Relaxed structures from a DFT study of Zr(NEtMe)4 adsorbed on bare Mo(110)

They can include metastable forms and reference structures, such as a clean host or a free molecule. Learned potentials proposed many of the starting structures, and made any amorphous part.

A slab (C12H32Mo88N4Zr), relaxed in r2SCAN+rVV10 with the first 44 atoms held:
137
Lattice="12.9631 0 0 -6.1003 11.8623 0 0 0 31" pbc="T T F"
Mo 6.482 0 5
Mo 9.15 0.539 5
Mo 11.819 1.078 5
Mo 1.525 1.618 5
Mo 4.194 2.157 5
Mo 6.863 2.696 5
Mo 9.532 3.235 5
Mo -0.762 3.774 5
Mo 1.906 4.314 5
Mo 4.575 4.853 5
Mo 7.244 5.392 5
Mo -3.05 5.931 5
Mo -0.381 6.47 5
Mo 2.288 7.01 5
Mo 4.957 7.549 5
Mo 7.625 8.088 5
Mo -2.669 8.627 5
Mo 0 9.166 5
Mo 2.669 9.706 5
Mo 5.338 10.245 5
Mo -4.957 10.784 5
Mo -2.288 11.323 5
Mo 0 0 7.223
Mo 2.669 0.539 7.223
Mo 5.338 1.078 7.223
Mo 8.007 1.618 7.223
Mo 10.676 2.157 7.223
Mo 0.381 2.696 7.223
Mo 3.05 3.235 7.223
Mo 5.719 3.774 7.223
Mo 8.388 4.314 7.223
Mo -1.906 4.853 7.223
Mo 0.763 5.392 7.223
Mo 3.431 5.931 7.223
Mo 6.1 6.47 7.223
Mo 8.769 7.01 7.223
Mo -1.525 7.549 7.223
Mo 1.144 8.088 7.223
Mo 3.813 8.627 7.223
Mo 6.482 9.166 7.223
Mo -3.813 9.706 7.223
Mo -1.144 10.245 7.223
Mo 1.525 10.784 7.223
Mo 4.194 11.323 7.223
Mo -0.764 3.776 9.442
Mo 6.494 0.013 9.476
Mo 9.132 0.521 9.457
Mo 11.797 1.066 9.477
Mo 1.522 1.612 9.454
Mo 4.194 2.154 9.454
Mo 6.869 2.697 9.457
Mo 9.522 3.216 9.474
Mo 1.905 4.311 9.459
Mo 4.574 4.851 9.462
Mo 7.251 5.392 9.465
Mo 9.912 5.928 9.452
Mo -0.382 6.474 9.451
Mo 2.282 7.005 9.456
Mo 4.956 7.544 9.457
Mo 7.622 8.09 9.458
Mo -2.666 8.633 9.459
Mo 0.014 9.178 9.475
Mo 2.684 9.715 9.47
Mo 5.334 10.249 9.457
Mo -4.957 10.79 9.459
Mo -2.285 11.318 9.456
Mo 5.305 1.098 11.548
Mo 0.031 0.025 11.603
Mo 2.657 0.559 11.591
Mo 10.659 2.147 11.572
Mo 0.38 2.715 11.582
Mo 3.032 3.24 11.589
Mo 5.71 3.798 11.569
Mo 8.398 4.351 11.592
Mo -1.892 4.863 11.583
Mo 0.76 5.377 11.598
Mo 3.436 5.916 11.599
Mo 6.101 6.462 11.589
Mo 8.782 7.017 11.606
Mo -1.542 7.528 11.59
Mo 1.127 8.035 11.599
Mo 3.832 8.586 11.55
Mo 6.508 9.153 11.562
Mo -3.812 9.7 11.59
Mo -1.195 10.231 11.619
Mo 1.536 10.78 11.722
Mo 7.99 1.63 11.765
Mo 4.21 11.283 11.751
H -0.713 11.425 13.743
H 0.759 8.221 13.785
H 8.373 4.151 13.867
H -0.92 9.658 13.854
N 1.076 10.33 13.923
H 6.733 11.744 13.855
N 7.876 2.074 14.044
H 10.606 3.003 13.988
N 4.684 11.222 14.01
H 11.708 1.239 14.068
H 5.876 1.335 14.057
H 6.005 3.092 14.123
H 2.448 8.714 14.143
H 4.288 9.129 14.094
H 5.997 9.558 14.126
Zr 8.702 0.057 14.29
C 1.407 8.964 14.329
C -0.343 10.528 14.263
C 11.91 0.222 14.401
C 6.472 2.154 14.47
C 4.996 9.866 14.48
C 8.531 3.289 14.563
C 9.998 3.158 14.891
H 10.362 4.084 15.341
H 1.185 8.765 15.385
H 7.999 3.609 15.469
H 6.374 2.125 15.565
H 10.176 2.34 15.595
H 5.005 9.79 15.574
C -0.697 10.655 15.739
H -1.764 10.869 15.83
C 12.278 0.23 15.881
H 0.028 1.037 16.062
H 2.893 9.987 16.205
H 6.645 11.16 16.201
H -0.133 11.47 16.198
H -0.494 9.738 16.294
N 8.598 0.19 16.39
H 11.389 0.405 16.491
H 7.959 2.096 16.895
C 2.74 10.749 16.978
C 8.236 1.168 17.396
H 1.883 10.41 17.584
H 3.634 10.715 17.617
H 7.337 0.826 17.941
H 10.226 1.862 17.928
C 9.327 1.484 18.419
H 9.604 0.607 19.007
H 8.976 2.248 19.115

A slab (C12H32Mo88N4Zr), relaxed in r2SCAN+rVV10 with the first 44 atoms held:
137
Lattice="12.9631 0 0 -6.1003 11.8623 0 0 0 31" pbc="T T F"
Mo 6.482 0 5
Mo 9.15 0.539 5
Mo 11.819 1.078 5
Mo 1.525 1.618 5
Mo 4.194 2.157 5
Mo 6.863 2.696 5
Mo 9.532 3.235 5
Mo -0.762 3.774 5
Mo 1.906 4.314 5
Mo 4.575 4.853 5
Mo 7.244 5.392 5
Mo -3.05 5.931 5
Mo -0.381 6.47 5
Mo 2.288 7.01 5
Mo 4.957 7.549 5
Mo 7.625 8.088 5
Mo -2.669 8.627 5
Mo 0 9.166 5
Mo 2.669 9.706 5
Mo 5.338 10.245 5
Mo -4.957 10.784 5
Mo -2.288 11.323 5
Mo 0 0 7.223
Mo 2.669 0.539 7.223
Mo 5.338 1.078 7.223
Mo 8.007 1.618 7.223
Mo 10.676 2.157 7.223
Mo 0.381 2.696 7.223
Mo 3.05 3.235 7.223
Mo 5.719 3.774 7.223
Mo 8.388 4.314 7.223
Mo -1.906 4.853 7.223
Mo 0.763 5.392 7.223
Mo 3.431 5.931 7.223
Mo 6.1 6.47 7.223
Mo 8.769 7.01 7.223
Mo -1.525 7.549 7.223
Mo 1.144 8.088 7.223
Mo 3.813 8.627 7.223
Mo 6.482 9.166 7.223
Mo -3.813 9.706 7.223
Mo -1.144 10.245 7.223
Mo 1.525 10.784 7.223
Mo 4.194 11.323 7.223
Mo 6.48 0.003 9.448
Mo 4.194 2.156 9.441
Mo 1.904 4.315 9.45
Mo 9.143 0.54 9.469
Mo 11.821 1.079 9.463
Mo 1.528 1.618 9.46
Mo 6.875 2.716 9.476
Mo 9.527 3.236 9.457
Mo -0.763 3.776 9.455
Mo 4.599 4.864 9.474
Mo 7.264 5.415 9.468
Mo 9.901 5.919 9.47
Mo -0.383 6.474 9.45
Mo 2.29 7.003 9.458
Mo 4.964 7.549 9.453
Mo 7.61 8.08 9.481
Mo -2.683 8.616 9.472
Mo -0.002 9.165 9.455
Mo 2.672 9.703 9.457
Mo 5.335 10.248 9.462
Mo -4.953 10.788 9.456
Mo -2.289 11.319 9.452
Mo -1.873 4.832 11.548
Mo -0.006 0.013 11.595
Mo 2.671 0.556 11.597
Mo 5.316 1.069 11.583
Mo 7.992 1.585 11.588
Mo 10.686 2.137 11.578
Mo 0.396 2.694 11.591
Mo 3.042 3.222 11.588
Mo 5.721 3.782 11.556
Mo 0.774 5.373 11.594
Mo 3.397 5.92 11.563
Mo -1.471 7.556 11.6
Mo 1.148 8.094 11.584
Mo 3.786 8.633 11.575
Mo 6.454 9.188 11.566
Mo -3.788 9.752 11.605
Mo -1.119 10.27 11.587
Mo 1.514 10.777 11.607
Mo 4.193 11.327 11.59
Mo 8.773 6.994 11.728
Mo 8.429 4.312 11.769
Mo 6.078 6.497 11.784
H -3.249 9.558 13.656
H -1.61 7.961 13.752
N -3.692 7.504 13.918
H 7.977 9.146 13.929
H 8.037 1.804 14.035
H 6.615 2.836 14.017
N 8.442 3.876 14.037
H -2 6.223 14.04
H 5.936 9.242 13.998
H 5.313 4.24 14.065
H 3.819 5.157 14.114
N 5.592 6.354 14.085
H 3.97 7.71 14.075
H 10.158 2.635 14.177
H 10.513 4.359 14.186
C -3.971 8.908 14.244
Zr 7.725 5.946 14.317
C -2.303 7.241 14.278
C 7.605 2.738 14.467
C 9.799 3.614 14.542
C 4.86 5.145 14.485
C 4.859 7.488 14.697
C 5.653 8.746 14.938
H -2.085 7.427 15.336
H 6.55 8.546 15.528
H 5.038 9.469 15.479
H 9.841 3.591 15.636
H 4.816 5.036 15.579
H 4.455 7.15 15.661
C -3.776 9.348 15.691
H -4.198 10.348 15.811
C 7.454 2.535 15.971
H -2.724 9.399 15.974
H 6.717 1.749 16.147
H 9.774 5.697 16.245
H 8.384 2.227 16.45
H 7.106 3.454 16.449
N 7.708 6.093 16.423
H -4.293 8.665 16.368
C 9.015 5.875 17.013
H 5.706 6.217 16.963
C 6.684 6.19 17.447
H 9.374 6.732 17.602
H 9.02 4.995 17.676
H 6.746 8.333 17.808
H 6.697 5.277 18.068
C 6.796 7.401 18.373
H 7.726 7.396 18.942
H 5.973 7.397 19.091

A slab (C12H32Mo88N4Zr), relaxed in r2SCAN+rVV10 with the first 44 atoms held:
137
Lattice="12.9631 0 0 -6.1003 11.8623 0 0 0 31" pbc="T T F"
Mo 6.482 0 5
Mo 9.15 0.539 5
Mo 11.819 1.078 5
Mo 1.525 1.618 5
Mo 4.194 2.157 5
Mo 6.863 2.696 5
Mo 9.532 3.235 5
Mo -0.762 3.774 5
Mo 1.906 4.314 5
Mo 4.575 4.853 5
Mo 7.244 5.392 5
Mo -3.05 5.931 5
Mo -0.381 6.47 5
Mo 2.288 7.01 5
Mo 4.957 7.549 5
Mo 7.625 8.088 5
Mo -2.669 8.627 5
Mo 0 9.166 5
Mo 2.669 9.706 5
Mo 5.338 10.245 5
Mo -4.957 10.784 5
Mo -2.288 11.323 5
Mo 0 0 7.223
Mo 2.669 0.539 7.223
Mo 5.338 1.078 7.223
Mo 8.007 1.618 7.223
Mo 10.676 2.157 7.223
Mo 0.381 2.696 7.223
Mo 3.05 3.235 7.223
Mo 5.719 3.774 7.223
Mo 8.388 4.314 7.223
Mo -1.906 4.853 7.223
Mo 0.763 5.392 7.223
Mo 3.431 5.931 7.223
Mo 6.1 6.47 7.223
Mo 8.769 7.01 7.223
Mo -1.525 7.549 7.223
Mo 1.144 8.088 7.223
Mo 3.813 8.627 7.223
Mo 6.482 9.166 7.223
Mo -3.813 9.706 7.223
Mo -1.144 10.245 7.223
Mo 1.525 10.784 7.223
Mo 4.194 11.323 7.223
Mo -0.766 3.767 9.448
Mo -0.376 6.465 9.449
Mo 7.627 8.086 9.444
Mo -4.961 10.784 9.446
Mo 6.486 0.002 9.466
Mo 9.152 0.538 9.457
Mo 11.821 1.08 9.456
Mo 1.541 1.631 9.475
Mo 4.199 2.161 9.459
Mo 6.859 2.699 9.457
Mo 9.524 3.233 9.462
Mo 1.918 4.318 9.484
Mo 4.565 4.84 9.483
Mo 7.238 5.391 9.458
Mo -3.047 5.926 9.458
Mo 2.299 7.024 9.46
Mo 4.948 7.544 9.475
Mo -2.666 8.624 9.457
Mo -0.01 9.17 9.457
Mo 2.673 9.711 9.457
Mo 5.328 10.236 9.459
Mo -2.294 11.322 9.463
Mo 2.67 0.497 11.567
Mo 5.348 1.077 11.571
Mo 8.019 1.625 11.596
Mo 10.659 2.139 11.594
Mo 0.353 2.665 11.617
Mo 5.706 3.762 11.628
Mo 8.405 4.295 11.584
Mo -1.909 4.857 11.59
Mo 0.724 5.398 11.578
Mo 6.139 6.457 11.584
Mo 8.807 7.016 11.581
Mo -1.54 7.541 11.597
Mo 1.113 8.085 11.564
Mo 6.51 9.18 11.577
Mo -3.805 9.684 11.6
Mo -1.144 10.246 11.59
Mo 1.537 10.804 11.58
Mo 4.187 11.301 11.607
Mo 6.849 11.826 11.587
Mo 3.374 5.955 11.717
Mo 3.863 8.587 11.675
Mo 3.047 3.278 11.767
H 0.756 1.844 13.494
N 3.482 7.425 13.642
H 1.342 7.729 13.675
H 6.47 8.04 13.801
N 2.558 2.869 13.944
H 5.793 3.301 13.897
H 0.597 3.623 13.879
H 5.981 6.297 13.858
H 2.856 0.765 14.108
H 4.323 1.752 14.248
C 1.118 2.698 14.165
C 2.265 8.067 14.194
H 2.345 9.159 14.165
H 0.279 5.819 14.295
C 5.934 7.276 14.377
C 3.268 1.715 14.508
Zr 3.271 4.926 14.462
H 6.959 4.392 14.654
C 4.513 7.679 14.688
C 6.123 3.708 14.878
H 4.492 8.748 14.941
H 7.37 1.973 15.087
H 2.085 7.761 15.232
H 6.51 7.131 15.294
C 0.383 5.739 15.386
C 0.644 2.266 15.546
N 5.008 4.433 15.462
H 3.175 1.665 15.6
H -0.445 2.338 15.573
H 4.186 7.17 15.618
C 6.65 2.532 15.69
H -0.339 4.983 15.727
H 0.912 1.231 15.762
N 1.737 5.382 15.763
H 0.065 6.709 15.792
H 5.843 1.855 15.979
H 1.06 2.911 16.32
H 7.16 2.867 16.595
C 5.331 4.925 16.79
H 6.322 5.402 16.803
H 4.609 5.674 17.124
C 1.875 5.254 17.211
H 2.76 4.649 17.437
H 5.344 4.127 17.544
H 1.017 4.687 17.604
H 2.849 7.149 17.645
H 1.091 7.206 17.767
C 1.967 6.584 17.955
H 2.033 6.418 19.032

The free adsorbate (C12H32N4Zr), relaxed in r2SCAN+rVV10:
49
C12H32N4Zr
Zr -0.205 -0.033 -0.224
C 3.644 -0.832 0.66
C 2.855 0.216 -0.12
N 1.73 -0.315 -0.866
C 2.113 -1.08 -2.034
H 2.986 -1.345 1.365
H 4.083 -1.578 -0.004
H 4.458 -0.368 1.222
H 3.533 0.755 -0.803
H 2.481 0.968 0.587
H 2.696 -1.979 -1.789
H 1.224 -1.409 -2.578
H 2.721 -0.476 -2.725
C 1.344 1.037 3.5
C 0.147 1.19 2.564
N -0.22 -0.021 1.849
C -0.719 -1.069 2.712
H 2.214 0.665 2.956
H 1.13 0.338 4.31
H 1.602 1.996 3.953
H -0.715 1.56 3.147
H 0.37 1.972 1.826
H 0.049 -1.475 3.384
H -1.1 -1.902 2.116
H -1.548 -0.712 3.345
C 0.965 2.837 -2.088
C -0.461 2.963 -1.586
N -0.906 1.788 -0.875
C -2.256 1.936 -0.365
H 1.07 1.977 -2.752
H 1.661 2.699 -1.258
H 1.258 3.734 -2.634
H -0.542 3.849 -0.933
H -1.133 3.161 -2.437
H -2.351 2.789 0.323
H -2.566 1.041 0.197
H -2.993 2.073 -1.171
C -3.839 -2.063 -0.932
C -2.627 -1.549 -1.706
N -1.396 -1.543 -0.943
C -0.87 -2.861 -0.645
H -4.74 -2.005 -1.546
H -3.996 -1.467 -0.031
H -3.712 -3.104 -0.63
H -2.824 -0.526 -2.042
H -2.498 -2.156 -2.618
H -0.708 -3.451 -1.56
H -1.515 -3.448 0.022
H 0.106 -2.777 -0.145

A slab (C12H32Mo88N4Zr), relaxed in rev-vdW-DF2 with the first 44 atoms held:
137
Lattice="12.98 0 0 -6.1082 11.8777 0 0 0 31.0403" pbc="T T F"
Mo 6.49 0 5.006
Mo 9.162 0.54 5.006
Mo 11.834 1.079 5.006
Mo 1.527 1.62 5.006
Mo 4.199 2.16 5.006
Mo 6.872 2.7 5.006
Mo 9.544 3.239 5.006
Mo -0.763 3.779 5.006
Mo 1.909 4.32 5.006
Mo 4.581 4.859 5.006
Mo 7.253 5.399 5.006
Mo -3.054 5.939 5.006
Mo -0.382 6.478 5.006
Mo 2.291 7.019 5.006
Mo 4.963 7.559 5.006
Mo 7.635 8.098 5.006
Mo -2.673 8.638 5.006
Mo 0 9.178 5.006
Mo 2.673 9.719 5.006
Mo 5.345 10.258 5.006
Mo -4.963 10.798 5.006
Mo -2.291 11.338 5.006
Mo 0 0 7.232
Mo 2.672 0.54 7.232
Mo 5.345 1.079 7.232
Mo 8.017 1.62 7.232
Mo 10.69 2.16 7.232
Mo 0.381 2.7 7.232
Mo 3.054 3.239 7.232
Mo 5.726 3.779 7.232
Mo 8.399 4.32 7.232
Mo -1.909 4.859 7.232
Mo 0.764 5.399 7.232
Mo 3.435 5.939 7.232
Mo 6.108 6.478 7.232
Mo 8.78 7.019 7.232
Mo -1.527 7.559 7.232
Mo 1.145 8.098 7.232
Mo 3.818 8.638 7.232
Mo 6.49 9.178 7.232
Mo -3.818 9.719 7.232
Mo -1.146 10.258 7.232
Mo 1.527 10.798 7.232
Mo 4.199 11.338 7.232
Mo 6.506 0.014 9.488
Mo 9.143 0.522 9.47
Mo 11.812 1.064 9.487
Mo 1.523 1.614 9.464
Mo 4.199 2.158 9.465
Mo 6.88 2.7 9.47
Mo 9.534 3.219 9.484
Mo -0.766 3.781 9.454
Mo 1.907 4.319 9.469
Mo 4.58 4.858 9.472
Mo 7.26 5.4 9.474
Mo 9.925 5.936 9.462
Mo -0.382 6.483 9.462
Mo 2.285 7.014 9.466
Mo 4.961 7.553 9.467
Mo 7.632 8.1 9.468
Mo -2.67 8.643 9.47
Mo 0.017 9.193 9.487
Mo 2.686 9.731 9.482
Mo 5.34 10.264 9.469
Mo -4.963 10.804 9.47
Mo -2.288 11.334 9.464
Mo 0.033 0.022 11.612
Mo 2.665 0.558 11.603
Mo 5.315 1.099 11.56
Mo 10.667 2.145 11.585
Mo 0.381 2.718 11.592
Mo 3.039 3.243 11.602
Mo 5.719 3.803 11.584
Mo 8.409 4.361 11.598
Mo -1.894 4.869 11.594
Mo 0.761 5.385 11.611
Mo 3.44 5.924 11.614
Mo 6.108 6.473 11.603
Mo 8.791 7.028 11.62
Mo -1.548 7.537 11.603
Mo 1.128 8.049 11.607
Mo 3.834 8.598 11.561
Mo 6.515 9.164 11.575
Mo -3.817 9.714 11.604
Mo -1.193 10.244 11.62
Mo 8 1.631 11.791
Mo 1.548 10.807 11.757
Mo 4.206 11.293 11.777
H 0.717 8.258 13.803
H -0.945 9.763 13.829
H -0.665 11.539 13.818
H 6.773 11.722 13.839
H 8.446 4.183 13.89
N 1.084 10.366 13.949
H 11.78 1.245 14.04
H 10.666 3 13.982
N 4.704 11.255 14.028
H 5.871 1.43 14.097
N 7.904 2.108 14.083
H 6.061 3.195 14.139
H 2.435 8.718 14.137
H 4.254 9.166 14.146
H 5.985 9.552 14.147
Zr 8.725 0.081 14.32
C 1.395 8.988 14.347
C -0.333 10.598 14.294
C 11.964 0.223 14.394
C 6.497 2.238 14.504
C 4.991 9.894 14.517
C 8.595 3.314 14.593
C 10.068 3.156 14.902
H 10.455 4.08 15.36
H 1.189 8.786 15.414
H 8.079 3.648 15.514
H 6.395 2.231 15.608
H 10.247 2.324 15.602
H 5.015 9.835 15.62
C -0.706 10.649 15.776
C 12.36 0.251 15.872
H -1.772 10.905 15.863
H 0.121 1.05 16.024
H 6.705 11.185 16.206
H -0.553 9.685 16.283
H 2.899 9.925 16.33
H -0.113 11.417 16.293
N 8.634 0.133 16.439
H 11.482 0.462 16.501
H 7.984 2.065 16.893
C 2.757 10.722 17.077
C 8.274 1.146 17.421
H 1.894 10.421 17.709
H 3.658 10.708 17.721
H 10.272 1.874 17.927
H 7.373 0.812 17.987
C 9.369 1.501 18.434
H 9.656 0.64 19.053
H 9.011 2.29 19.111

A slab (C12H32Mo88N4Zr), relaxed in vdW-DF2 with the first 44 atoms held:
137
Lattice="13.3105 0 0 -6.2638 12.1802 0 0 0 31.8308" pbc="T T F"
Mo 6.656 0 5.134
Mo 9.395 0.553 5.134
Mo 12.136 1.107 5.134
Mo 1.566 1.661 5.134
Mo 4.306 2.215 5.134
Mo 7.047 2.768 5.134
Mo 9.787 3.322 5.134
Mo -0.782 3.875 5.134
Mo 1.957 4.43 5.134
Mo 4.698 4.983 5.134
Mo 7.438 5.536 5.134
Mo -3.132 6.09 5.134
Mo -0.391 6.643 5.134
Mo 2.349 7.198 5.134
Mo 5.09 7.751 5.134
Mo 7.829 8.305 5.134
Mo -2.741 8.858 5.134
Mo 0 9.412 5.134
Mo 2.74 9.966 5.134
Mo 5.481 10.52 5.134
Mo -5.09 11.073 5.134
Mo -2.349 11.626 5.134
Mo 0 0 7.417
Mo 2.74 0.553 7.417
Mo 5.481 1.107 7.417
Mo 8.222 1.661 7.417
Mo 10.962 2.215 7.417
Mo 0.391 2.768 7.417
Mo 3.132 3.322 7.417
Mo 5.872 3.875 7.417
Mo 8.613 4.43 7.417
Mo -1.957 4.983 7.417
Mo 0.783 5.536 7.417
Mo 3.523 6.09 7.417
Mo 6.264 6.643 7.417
Mo 9.004 7.198 7.417
Mo -1.566 7.751 7.417
Mo 1.175 8.305 7.417
Mo 3.915 8.858 7.417
Mo 6.656 9.412 7.417
Mo -3.915 9.966 7.417
Mo -1.175 10.52 7.417
Mo 1.566 11.073 7.417
Mo 4.306 11.626 7.417
Mo 6.682 0.019 9.742
Mo 9.371 0.532 9.735
Mo 12.11 1.086 9.733
Mo 1.564 1.658 9.705
Mo 4.307 2.21 9.707
Mo 7.056 2.767 9.717
Mo 9.774 3.301 9.729
Mo -0.783 3.878 9.699
Mo 1.956 4.43 9.713
Mo 4.699 4.982 9.715
Mo 7.444 5.538 9.716
Mo -3.131 6.087 9.703
Mo -0.395 6.644 9.701
Mo 2.34 7.194 9.711
Mo 5.082 7.746 9.71
Mo 7.825 8.308 9.712
Mo -2.74 8.858 9.707
Mo 0.02 9.432 9.733
Mo 2.759 9.994 9.739
Mo 5.472 10.526 9.716
Mo -5.088 11.079 9.712
Mo -2.346 11.62 9.708
Mo 0.038 0.011 11.881
Mo 2.737 0.567 11.897
Mo 5.457 1.119 11.855
Mo 10.946 2.202 11.868
Mo 0.396 2.783 11.886
Mo 3.119 3.322 11.898
Mo 5.859 3.899 11.875
Mo 8.617 4.476 11.877
Mo -1.939 4.994 11.888
Mo 0.782 5.524 11.91
Mo 3.524 6.078 11.909
Mo 6.258 6.642 11.895
Mo 9.014 7.209 11.912
Mo -1.587 7.728 11.895
Mo 1.159 8.255 11.874
Mo 3.925 8.829 11.858
Mo 6.677 9.398 11.87
Mo -3.913 9.961 11.895
Mo -1.22 10.506 11.879
Mo 8.204 1.672 12.122
Mo 1.612 11.111 12.14
Mo 4.3 11.587 12.142
H 6.847 12.173 14.347
H 8.651 4.251 14.396
H -0.895 10.12 14.444
H -0.622 11.857 14.409
H 10.906 3.131 14.511
H 0.848 8.575 14.456
N 1.147 10.698 14.475
N 4.803 11.593 14.517
H 11.976 1.318 14.566
H 6.113 1.49 14.635
N 8.15 2.178 14.622
H 6.282 3.239 14.634
H 2.529 9.072 14.685
H 4.41 9.489 14.655
H 6.119 9.907 14.658
Zr 8.953 0.126 14.821
C 12.205 0.311 14.906
C 1.504 9.322 14.939
C -0.283 10.935 14.877
C 6.713 2.308 15.028
C 5.128 10.22 15.02
C 8.827 3.429 15.115
C 10.322 3.328 15.414
H 10.673 4.284 15.813
H 8.319 3.749 16.034
H 1.374 9.2 16.019
H 6.603 2.329 16.12
H 5.146 10.174 16.113
H 10.534 2.554 16.155
C 12.593 0.352 16.401
C -0.599 11.011 16.387
H 0.006 1.158 16.547
H -1.664 11.229 16.505
H 6.796 11.604 16.733
H -0.394 10.073 16.905
H -0.027 11.804 16.871
N 8.931 0.108 16.98
H 11.722 0.549 17.028
H 3.123 10.209 16.991
H 8.189 2.03 17.387
C 2.952 11.026 17.691
C 8.517 1.152 17.94
H 2.106 10.734 18.334
H 3.843 11.089 18.33
H 10.479 1.999 18.435
H 7.643 0.796 18.515
C 9.6 1.604 18.95
H 9.924 0.789 19.599
H 9.197 2.395 19.588
